Relaxed structures: amorphous B42Si29H16N13 at 2.162 g/cm³

A learned potential made each cell by melting and quenching, and DFT then relaxed it at 0 K.

A cell of the glass, at a fixed density (B47H18N15Si33), relaxed in r2SCAN+rVV10:
113
Lattice="10.8502 0 0 0 10.8502 0 0 0 10.8502" pbc="T T T"
B 5.822 1.127 0.186
H 0.873 4.258 0.349
Si 8.787 3.595 0.41
N 6.159 7.507 0.357
Si 10.506 5.149 0.547
H 8.564 7.031 0.544
N 9.644 2.085 0.786
N 2.419 9.786 0.835
Si 8.436 0.803 0.861
N 3.335 7.147 0.877
Si 9.829 9.796 1.046
Si 3.945 10.532 1.114
H 1.334 6.356 1.16
Si 7.486 8.364 1.156
B 0.029 1.614 1.373
B 4.926 2.136 1.379
B 2.481 6.146 1.401
B 1.597 10.78 1.437
N 0.193 0.134 1.486
Si 4.862 7.512 1.511
N 3.767 1.338 1.765
B 2.327 1.39 1.845
N 5.238 3.503 1.783
N 1.241 2.379 1.851
N 4.798 9.26 1.956
Si 6.974 3.462 2.111
N 2.769 4.944 2.162
Si 1.265 4.057 2.289
B 10.499 5.138 2.537
Si 6.342 9.796 2.533
N 5.213 6.239 2.674
Si 4.372 4.675 2.784
Si 7.286 1.079 2.904
B 7.274 7.983 3.154
Si 9.242 8.552 3.195
B 6.546 6.403 3.277
B 7.426 4.828 3.484
B 9.31 4.75 3.557
Si 10.62 6.717 3.692
H 1.797 3.306 3.962
N 4.408 4.135 4.447
Si 9.394 10.426 4.61
Si 6.017 8.55 4.746
Si 2.673 10.328 4.651
B 7.881 0.795 4.82
B 8.373 4.372 4.822
B 7.022 5.512 4.953
Si 3.573 8.221 4.957
Si 5.995 3.87 5.127
B 1.87 3.477 5.173
Si 1.489 6.947 5.189
Si 0.671 0.426 5.295
Si 4.061 0.909 5.602
B 3.407 4.14 5.59
Si 9.926 5.293 5.618
Si 6.236 10.776 5.608
Si 7.984 2.587 5.686
H 9.254 8.936 5.814
B 1.924 5.11 5.87
B 1.064 2.297 6.12
B 0.546 4.068 6.18
Si 6.593 6.867 6.291
B 2.988 2.459 6.389
B 0.372 7.586 6.829
H 0.593 10.208 6.754
Si 4.239 7.035 6.94
B 9.544 8.445 6.924
B 3.227 5.282 6.983
B 9.812 6.614 7.13
B 4.013 3.766 7.213
H 5.219 3.686 7.273
B 8.24 7.208 7.441
B 0.25 9.207 7.435
B 0.3 3.013 7.562
B 1.694 1.938 7.716
B 1.382 4.946 7.725
Si 9.087 2.662 7.824
Si 6.678 10.167 7.794
B 8.13 8.849 8.014
H 3.902 0.12 8.139
H 1.576 0.829 8.117
B 1.427 8.097 8.102
B 3.14 8.137 8.219
B 3.155 2.702 8.266
B 0.536 6.448 8.265
H 6.242 2.237 8.44
H 9.587 10.802 8.415
B 2.974 4.442 8.497
B 9.717 9.614 8.464
Si 7.373 1.323 8.784
B 1.587 3.346 8.753
B 8.993 6.235 8.829
H 6.721 4.487 8.881
H 3.83 2.044 8.987
Si 8.197 4.39 9.083
B 7.701 7.494 9.069
B 0.544 9.312 9.096
Si 4.705 10.109 9.069
H 5.287 6.561 9.353
N 3.641 8.763 9.411
H 3.4 4.952 9.492
H 1.103 10.272 9.515
B 8.558 8.919 9.637
B 0.9 7.73 9.742
B 6.22 7.14 9.841
H 1.301 3.185 9.891
B 10.477 6.612 10.004
B 8.959 7.369 10.238
B 10.234 8.608 10.268
H 7.909 9.701 10.251
N 4.912 0.098 10.573
N 7.208 1.209 10.552
Si 2.524 8.335 10.722

A cell of the glass, at a fixed density (B48H18N14Si33), relaxed in r2SCAN+rVV10:
113
Lattice="10.8433 0 0 0 10.8433 0 0 0 10.8433" pbc="T T T"
B 6.648 2.151 0.134
H 3.941 4.879 0.082
B 9.881 0.093 0.442
B 10.749 1.61 0.455
Si 8.45 6.345 0.476
B 5.049 2.739 0.593
H 4.947 0.289 0.796
B 6.936 5.053 0.786
Si 0.245 7.795 0.833
N 4.715 8.459 0.839
H 2.417 2.061 1.016
H 9.766 4.14 1.004
B 0.155 9.713 1.045
N 1.865 7.307 1.146
B 7.389 9.395 1.06
B 1.496 1.355 1.175
H 2.749 9.954 1.309
H 6.196 5.735 1.429
N 1.448 4.757 1.502
B 1.682 10.472 1.469
B 2.254 5.955 1.615
B 5.848 8.917 1.615
H 4.714 2.809 1.742
Si 3.382 7.873 1.697
B 9.594 1.215 1.817
Si 7.813 2.151 1.774
Si 8.646 4.341 1.981
N 3.585 6.195 2.144
B 9.711 10.3 2.138
B 0.242 2.004 2.246
Si 9.147 7.652 2.313
N 8.427 9.368 2.298
B 1.359 0.726 2.823
B 0.588 9.974 2.78
Si 1.078 3.725 2.947
H 3.441 8.794 2.92
N 5.77 8.959 3.052
B 10.495 0.605 3.304
H 6.021 5.683 3.368
Si 4.548 5.777 3.459
Si 6.983 1.177 3.696
N 2.517 2.926 3.733
B 2.517 1.495 3.778
Si 7.171 9.687 3.765
B 4.598 8.724 3.92
Si 9.539 5.1 4.059
B 9.183 7.048 4.109
N 0.405 4.691 4.344
Si 1.36 8.818 4.349
N 4.297 7.308 4.438
Si 3.717 3.836 4.54
H 8.308 1.289 4.562
B 2.809 7.338 4.826
B 5.441 1.644 4.967
N 5.182 3.057 5.018
N 4.201 9.657 4.991
Si 3.751 0.486 5.088
H 1.802 10.025 5.129
Si 9.691 0.528 5.273
H 6.436 7.057 5.317
N 2.485 6.237 5.65
B 9.25 7.813 5.553
B 0.006 8.324 5.633
B 5.285 7.042 5.712
B 3.571 5.283 5.856
Si 0.931 5.458 5.931
B 7.061 9.631 5.877
Si 8.291 4.366 5.954
Si 5.939 4.165 6.209
N 4.932 5.627 6.181
B 9.739 9.463 6.249
Si 6.503 0.553 6.403
Si 5.059 9.03 6.438
B 10.594 6.952 6.617
B 8.184 8.74 6.754
Si 9.382 2.38 6.886
Si 8.591 6.533 6.987
Si 2.623 1.241 7.178
N 1.341 4.372 7.253
B 0.129 8.581 7.326
Si 0.797 2.728 7.524
H 1.181 9.107 7.84
B 5.603 3.187 7.881
B 9.437 9.142 7.99
B 5.993 1.547 8.087
B 4.267 2.02 8.187
B 10.015 7.42 8.3
B 8.271 7.929 8.345
H 2.758 6.231 8.429
Si 2.445 4.785 8.604
Si 4.176 9.72 8.628
H 9.469 10.074 8.745
B 8.646 2.776 8.771
B 4.125 3.636 8.784
H 6.074 5.436 8.797
Si 1.949 10.525 8.915
B 5.76 4.335 9.141
B 4.913 0.694 9.172
B 6.981 2.826 9.206
B 6.6 0.998 9.666
Si 10.506 2.853 9.705
H 4.401 6.748 9.719
B 3.973 2.24 9.987
Si 10.379 6.435 10.005
Si 5 8.065 10.009
Si 7.307 8.053 10.088
H 2.831 1.998 10.167
B 4.565 4.017 10.397
Si 0.949 4.645 10.557
Si 7.991 10.698 10.562
B 6.276 3.829 10.722
B 0.818 0.136 10.842
B 5.208 1.119 10.828

A cell of the glass, at a fixed density (B47H18N15Si32), relaxed in r2SCAN+rVV10:
112
Lattice="10.7888 0 0 0 10.7888 0 0 0 10.7888" pbc="T T T"
B 9.435 7.343 0.27
H 4.309 7.355 0.286
H 8.548 1.328 0.463
N 3.45 7.699 0.701
H 6.043 3.241 1.027
Si 9.743 0.738 1.108
Si 0.196 8.426 1.104
B 5.667 0.451 1.186
H 5.327 1.694 1.532
B 1.796 3.081 1.532
B 8.19 7.39 1.573
Si 7.464 5.53 1.788
H 3.971 3.823 2.032
H 0.976 5.481 2.066
Si 0.111 2.592 2.243
H 5.842 5.773 2.156
N 3.162 10.06 2.207
Si 3.588 8.423 2.253
N 6.208 10.689 2.324
B 2.655 0.403 2.484
B 2.939 3.619 2.609
B 1.301 4.474 2.629
N 8.071 8.499 2.582
N 9.205 0.239 2.687
N 5.237 8.095 2.666
N 10.772 8.6 2.82
B 2.099 1.906 2.855
Si 6.17 1.496 3
H 2.413 6.599 3.019
Si 6.544 9.123 2.999
N 7.691 2.283 3.175
B 5.567 6.718 3.151
B 8.924 1.534 3.286
N 2.459 7.581 3.294
Si 9.344 9.421 3.273
Si 7.754 4.045 3.763
H 6.58 6.688 3.832
B 2.675 4.54 4.023
B 0.295 3.89 4.054
Si 0.982 7.984 4.145
B 10.148 2.344 4.235
B 2.902 2.801 4.177
B 1.136 2.255 4.434
Si 4.311 5.705 4.394
Si 4.755 2.214 4.715
N 6.698 9.606 4.671
B 9.493 3.924 4.86
N 9.257 9.588 5.008
H 2.662 0.422 5.134
N 3.836 9.305 5.089
N 1.292 9.44 5.051
B 2.59 10.036 5.064
B 1.619 3.782 5.18
Si 5.877 4.194 5.253
B 7.915 9.518 5.488
B 0.118 1.392 5.6
B 10.787 4.954 5.597
B 0.307 6.677 5.644
Si 5.314 10.051 5.646
Si 3.868 7.64 5.658
B 9.421 2.349 5.813
N 4.931 0.916 5.865
H 8.413 1.741 5.949
Si 10.722 10.185 5.871
B 1.483 2.336 6.303
B 9.615 3.887 6.68
B 0.951 3.971 6.799
Si 2.049 7.049 6.939
B 10.693 2.504 6.999
H 7.705 6.451 7.008
N 2.378 1.642 7.284
B 6.198 4.254 7.25
Si 7.187 9.261 7.336
Si 4.104 1.29 7.362
H 7.341 1.767 7.424
Si 10.454 7.464 7.422
Si 5.205 8.312 7.458
B 8.125 4.065 7.786
B 7.327 5.662 7.828
Si 2.483 4.956 7.861
B 10.706 9.539 7.867
B 6.99 2.74 8.01
H 4.952 6.678 8.03
H 10.565 1.937 8.126
B 5.176 2.824 8.106
B 4.507 4.448 8.34
B 5.653 5.699 8.333
Si 1.377 1.445 8.698
Si 1.889 8.784 8.726
Si 4.107 10.019 8.672
B 8.274 5.124 9.181
B 0.642 10.459 9.212
B 9.749 10.032 9.274
B 6.933 6.159 9.446
Si 7.74 9.998 9.421
B 6.084 2.282 9.458
Si 9.948 6.144 9.472
B 7.757 3.353 9.577
B 4.757 3.34 9.688
Si 1.341 5.335 9.833
Si 5.804 0.366 10.012
H 8.66 2.712 10.005
B 5.394 5.058 10.012
H 3.75 2.921 10.254
B 9.552 8.795 10.344
Si 1.658 3.144 10.41
Si 7.471 7.841 10.47
B 7.223 4.855 10.614
B 6.184 3.546 10.678
Si 1.955 7.423 10.717
H 4.677 5.642 10.761
B 10.692 10.162 10.759

A cell of the glass, at a fixed density (B47H18N15Si33), relaxed in r2SCAN+rVV10:
113
Lattice="10.8502 0 0 0 10.8502 0 0 0 10.8502" pbc="T T T"
Si 0.356 0.196 0.044
B 9.624 1.771 0.067
B 3.451 0.646 0.167
B 8.339 0.455 0.295
H 3.885 4.888 0.314
Si 1.779 7.483 0.421
B 4.774 1.761 0.558
Si 7.084 6.689 0.566
B 1.887 3.267 0.725
B 1.866 1.278 0.899
H 5.767 7.322 0.868
B 3.465 3.897 1.006
H 5.361 10.141 1.236
Si 9.071 7.741 1.276
B 4.607 0.199 1.392
H 5.997 3.79 1.378
H 4.305 8.254 1.525
Si 9.524 10.071 1.473
B 8.814 1.362 1.635
B 5.019 3.178 1.683
B 2.935 10.783 1.798
Si 10.196 2.833 1.876
Si 2.973 8.721 2.015
B 1.318 2.484 2.14
B 5.283 1.554 2.205
B 2.174 4.032 2.292
H 6.409 1.127 2.397
Si 7.492 5.352 2.548
B 2.035 1.029 2.746
B 3.86 3.946 2.709
B 9.41 4.52 2.839
B 9.27 6.427 2.862
B 3.884 0.829 3.06
Si 7.738 1.887 3.231
H 4.248 4.937 3.249
B 2.755 2.628 3.297
B 4.561 2.525 3.358
H 7.419 8.103 3.491
Si 1.526 5.431 3.705
B 7.969 3.805 3.76
B 7.846 7.037 3.82
Si 9.637 10.258 3.824
B 10.392 5.544 3.942
Si 2.705 7.456 4.037
H 4.1 0.206 4.059
H 6.888 6.269 4.103
Si 0.608 0.734 4.177
H 2.426 2.647 4.432
H 5.126 2.668 4.4
H 5.186 9.129 4.38
B 9.56 4.054 4.54
B 9.481 6.91 4.578
Si 7.798 0.294 4.948
N 3.958 6.74 5.118
N 2.285 4.794 5.213
Si 10.842 2.664 5.319
N 5.508 8.801 5.283
Si 10.147 8.649 5.384
B 8.112 4.219 5.594
H 7.141 5.083 5.564
B 9.692 5.46 5.591
B 1.944 3.459 5.716
B 3.497 5.448 5.675
Si 1.607 8.683 5.652
B 4.992 7.56 5.773
Si 8.043 6.585 5.922
B 6.246 9.826 6.072
Si 1.368 0.056 6.273
H 5.614 10.792 6.414
Si 8.946 1.679 6.53
N 2.901 2.712 6.579
N 7.948 3.223 6.695
N 4.236 4.778 6.748
B 2.738 1.333 6.97
B 4.125 3.363 7.006
N 5.575 7.102 7.016
Si 10.804 5.568 7.259
B 6.941 7.552 7.419
B 9.794 9.289 7.405
N 6.918 9.134 7.452
Si 1.431 7.432 7.565
N 5.229 2.633 7.676
B 8.253 9.711 7.683
B 0.149 10.457 7.826
Si 5.002 5.777 7.883
B 9.301 0.215 8.038
N 3.606 0.786 7.962
Si 6.796 3.38 7.979
B 4.93 1.298 8.136
Si 10.575 3.432 8.276
N 6.388 4.963 8.502
B 0.14 8.779 8.612
N 5.859 0.429 8.899
B 3.382 7.845 8.917
N 4.145 9.074 8.884
Si 5.808 9.555 8.851
Si 7.479 6.204 9.124
N 3.925 6.443 9.1
Si 3.106 10.525 9.214
N 7.608 2.563 9.277
Si 9.775 5.58 9.348
B 1.157 10.081 9.266
B 9.062 2.482 9.403
B 1.629 8.344 9.385
H 3.195 2.662 9.63
B 9.389 0.604 9.737
Si 6.923 1.152 10.016
Si 1.003 4.141 10.011
H 6.584 9.052 10.006
Si 2.749 5.729 10.151
Si 10.512 7.556 10.294
H 5.619 2.107 10.597
B 3.165 2.383 10.798

A cell of the glass, at a fixed density (B48H18N14Si33), relaxed in r2SCAN+rVV10:
113
Lattice="10.8433 0 0 0 10.8433 0 0 0 10.8433" pbc="T T T"
H 3.18 1.374 0.18
H 2.995 4.137 0.212
H 4.37 5.722 0.176
B 0.121 7.128 0.306
H 3.176 7.348 0.361
Si 8.154 9.683 0.405
B 9.093 0.86 0.528
B 10.572 3.87 0.457
B 5.161 10.601 0.689
B 5.158 8.913 0.799
B 3.658 9.745 0.832
B 8.309 2.21 1.298
B 2.878 3.818 1.414
H 5.762 0.363 1.499
B 9.327 3.727 1.513
Si 8.293 5.656 1.47
B 6.748 2.703 1.633
Si 3.265 1.916 1.82
B 6.691 4.456 1.845
H 2.94 9.75 1.792
B 0.361 7.573 1.931
Si 10.233 0.204 2.043
Si 0.967 3.801 2.086
B 8 3.455 2.579
Si 7.889 8.924 2.639
B 0.012 9.048 2.593
Si 5.572 8.691 2.747
Si 1.192 1.493 2.817
Si 5.389 1.811 2.752
Si 3.82 4.602 2.96
B 5.682 5.167 3.004
Si 1.073 5.998 3.145
B 8.329 6.899 3.062
B 9.717 7.946 3.333
N 2.97 6.001 3.917
Si 4.074 7.432 4.006
Si 8.838 10.643 3.986
B 4.789 3.241 4.059
Si 5.552 10.683 4.113
B 6.224 6.182 4.184
B 9.379 6.301 4.199
Si 7.077 4.109 4.294
B 10.349 9.306 4.279
Si 1.02 10.667 4.441
B 7.781 6.103 4.731
N 3.955 0.085 4.846
B 10.815 5.777 4.753
B 2.902 9.964 4.75
N 3.063 8.524 4.904
H 0.246 3.281 4.965
H 5.342 6.686 5.055
B 0.793 4.309 5.194
H 9.16 2.833 5.365
B 2.58 5.7 5.358
B 3.682 1.31 5.504
N 4.518 2.634 5.488
N 2.165 4.331 5.637
Si 10.283 7.792 5.568
Si 7.295 0.447 5.662
Si 6.283 2.657 5.985
B 8.825 6.521 6.027
B 2.246 8.056 6.019
N 2.572 1.611 6.345
B 10.471 5.697 6.435
N 2.424 6.655 6.385
Si 1 0.798 6.527
Si 3.136 3.232 6.506
Si 9.218 3.385 6.744
H 5.262 0.491 7.143
H 5.485 8.312 7.077
B 8.967 5.317 7.158
B 1.129 8.83 7.152
H 2.931 9.689 7.208
N 0.646 10.181 7.418
Si 1.186 6.229 7.59
N 6.165 2.972 7.704
Si 0.07 2.402 7.909
N 3.738 3.923 7.95
B 5.142 8.92 8.047
Si 7.927 10.826 8
B 5.023 10.647 8.084
N 0.808 7.826 8.181
B 3.628 9.703 8.153
Si 7.732 2.431 8.31
B 5.096 3.58 8.459
Si 10.224 10.416 8.632
H 3.029 1.262 8.682
H 3.405 7.241 8.658
N 1.637 5.177 8.884
B 6.341 9.906 8.928
B 3.017 4.698 8.996
B 3.665 0.335 9.059
Si 9.023 5.373 9.118
B 3.893 8.235 9.075
N 8.169 3.539 9.746
Si 0.237 8.419 9.701
B 5.395 0.381 9.834
N 5.288 3.971 9.842
H 6.152 7.257 9.811
B 5.515 8.27 9.822
H 5.969 1.426 9.887
B 2.973 9.684 9.913
H 1.75 9.661 9.97
Si 10.635 1.463 10.061
Si 0.366 5.365 10.161
B 4.136 4.819 10.287
H 1.157 1.445 10.641
Si 8.906 7.267 10.603
B 6.303 9.721 10.584
B 3.785 0.329 10.706
B 9.209 2.866 10.784
Si 6.675 3.742 10.792
B 3.801 8.259 10.764

A cell of the glass, at a fixed density (B47H18N15Si32), relaxed in r2SCAN+rVV10:
112
Lattice="10.7888 0 0 0 10.7888 0 0 0 10.7888" pbc="T T T"
H 3.749 7.001 0.196
B 5.706 3.439 0.277
B 0.65 8.651 0.43
Si 7.912 2.069 0.488
B 2.34 9.19 0.531
Si 1.258 4.546 0.614
N 9.221 6.293 0.611
B 3.839 8.134 0.576
H 6.544 8.474 0.673
B 7.219 3.959 0.893
H 1.851 5.904 0.856
H 6.622 6.604 0.98
B 4.114 3.705 1.131
B 2.976 2.2 1.373
Si 9.723 0.862 1.464
Si 4.92 1.779 1.458
Si 7.755 5.781 1.466
Si 10.138 7.52 1.46
H 7.583 3.154 1.814
B 3.102 8.946 2.042
B 1.458 9.008 1.981
H 4.673 10.585 2.032
N 8.994 8.668 2.25
B 0.737 3.747 2.37
B 4.438 8.009 2.405
B 0.018 2.167 2.554
B 1.827 2.355 2.694
H 8.999 4.003 2.806
B 9.515 9.975 2.757
Si 3.831 4.714 2.898
H 5.318 8.958 2.929
B 4.309 9.818 2.925
N 5.724 1.98 3.045
N 7.839 6.228 3.173
B 10 3.592 3.266
Si 0.267 6.56 3.43
B 4.256 6.638 3.353
Si 0.674 10.17 3.442
Si 2.411 7.535 3.513
B 2.057 3.91 3.569
Si 8.539 7.792 3.648
B 6.27 0.996 3.77
B 0.89 1.328 3.835
B 0.464 4.657 3.882
Si 8.849 0.433 4.092
B 10.049 2.081 4.191
Si 5.339 3.388 4.184
B 7.203 5.622 4.302
N 7.104 0.175 4.419
B 2.127 2.382 4.506
N 9.987 7.47 4.523
N 6.898 4.187 4.592
N 7.476 8.469 4.804
Si 3.99 10.366 4.912
B 4.456 6.781 5.008
B 10.247 3.743 5.083
B 6.731 9.661 5.053
B 1.315 3.813 5.219
Si 1.99 9.024 5.291
B 0.551 2.214 5.388
B 7.85 3.656 5.534
Si 3.846 1.954 5.566
Si 6.878 7.068 5.689
H 9.064 10.61 5.767
H 7.638 2.544 5.942
H 5.16 4.965 5.917
N 5.21 7.763 5.913
B 5.366 9.353 5.94
N 9.094 4.388 5.97
Si 10.626 8.001 6.008
B 4.114 5.487 6.219
Si 2.527 4.409 6.738
B 4.17 7.116 6.746
N 10.612 6.589 7.001
Si 9.759 9.985 7.028
Si 0.324 1.165 7.107
Si 9.126 5.663 7.219
N 7.631 6.713 7.207
H 4.528 6.006 7.385
B 3.337 2.554 7.521
Si 2.601 8.109 7.572
H 8.524 2.4 7.852
Si 1.277 6.082 7.879
Si 5.259 9.687 7.871
Si 2.469 0.833 8.171
B 7.195 7.452 8.434
B 9.209 1.655 8.482
H 6.077 3.216 8.477
B 3.317 9.783 8.555
N 5.957 8.205 8.711
N 9.322 5.285 8.97
Si 8.671 10.583 8.996
B 3.554 2.686 9.243
Si 0.051 2.358 9.253
B 5.388 2.926 9.411
Si 0.145 4.683 9.405
Si 6.359 0.114 9.505
N 8.106 7.384 9.533
H 4.259 5.207 9.724
B 8.922 6.298 9.934
B 1.115 0.827 9.961
B 2.58 10.743 10.124
B 4.321 4.103 10.185
B 3.527 9.357 10.169
H 7.881 7.978 10.321
Si 5.649 8.862 10.349
B 2.81 1.586 10.483
H 0.968 7.763 10.45
Si 10.494 10.274 10.485
B 6.07 1.724 10.595
B 2.811 3.343 10.784
H 8.143 3.698 10.786
